Relaxed crystal structures

Hf2Fe2In (P4/mbm), relaxed in r2SCAN:
{"group": "P4/mbm", "cell": {"a": 7.197, "c": 3.387}, "sites": [["Hf", "4g", 0.175, 0.675, 0], ["Fe", "4h", 0.3889, 0.8889, 0.5], ["In", "2b", 0, 0, 0.5]]}

Ti2Cu2In (P4/mbm), relaxed in r2SCAN:
{"group": "P4/mbm", "cell": {"a": 7.007, "c": 3.175}, "sites": [["Ti", "4g", 0.1665, 0.6665, 0], ["Cu", "4h", 0.3751, 0.8751, 0.5], ["In", "2b", 0, 0, 0.5]]}

Ti2Cu2In (P4/mbm), no spin, relaxed in r2SCAN:
{"group": "P4/mbm", "cell": {"a": 6.947, "c": 3.216}, "sites": [["Ti", "4g", 0.1691, 0.6691, 0], ["Cu", "4h", 0.3762, 0.8762, 0.5], ["In", "2b", 0, 0, 0.5]]}

Ti2Cu2In (I4/mmm), relaxed in r2SCAN:
{"group": "I4/mmm", "cell": {"a": 2.925, "c": 18.322}, "sites": [["Ti", "4e", 0, 0, 0.377], ["Cu", "4e", 0, 0, 0.2134], ["In", "2a", 0, 0, 0]]}

Ti2Cu2In (I4/mmm), no spin, relaxed in r2SCAN:
{"group": "I4/mmm", "cell": {"a": 2.946, "c": 17.866}, "sites": [["Ti", "4e", 0, 0, 0.3773], ["Cu", "4e", 0, 0, 0.2129], ["In", "2a", 0, 0, 0]]}

Nb2Ni2In (Cmmm), no spin, relaxed in r2SCAN:
{"group": "Cmmm", "cell": {"a": 4.136, "b": 13.103, "c": 2.841}, "sites": [["Nb", "4j", 0, 0.3676, 0.5], ["Ni", "4i", 0, 0.1996, 0], ["In", "2a", 0, 0, 0]]}

Ni2InGa2 (P-3m1), relaxed in r2SCAN:
{"group": "P-3m1", "cell": {"a": 4.248, "c": 4.831}, "sites": [["Ni", "2d", "1/3", "2/3", 0.148], ["Ga", "2d", "1/3", "2/3", 0.64], ["In", "1a", 0, 0, 0]]}

Ce2Ni2In (P4/mbm), relaxed in r2SCAN:
{"group": "P4/mbm", "cell": {"a": 7.515, "c": 3.598}, "sites": [["Ce", "4g", 0.1723, 0.6723, 0], ["Ni", "4h", 0.3745, 0.8745, 0.5], ["In", "2b", 0, 0, 0.5]]}
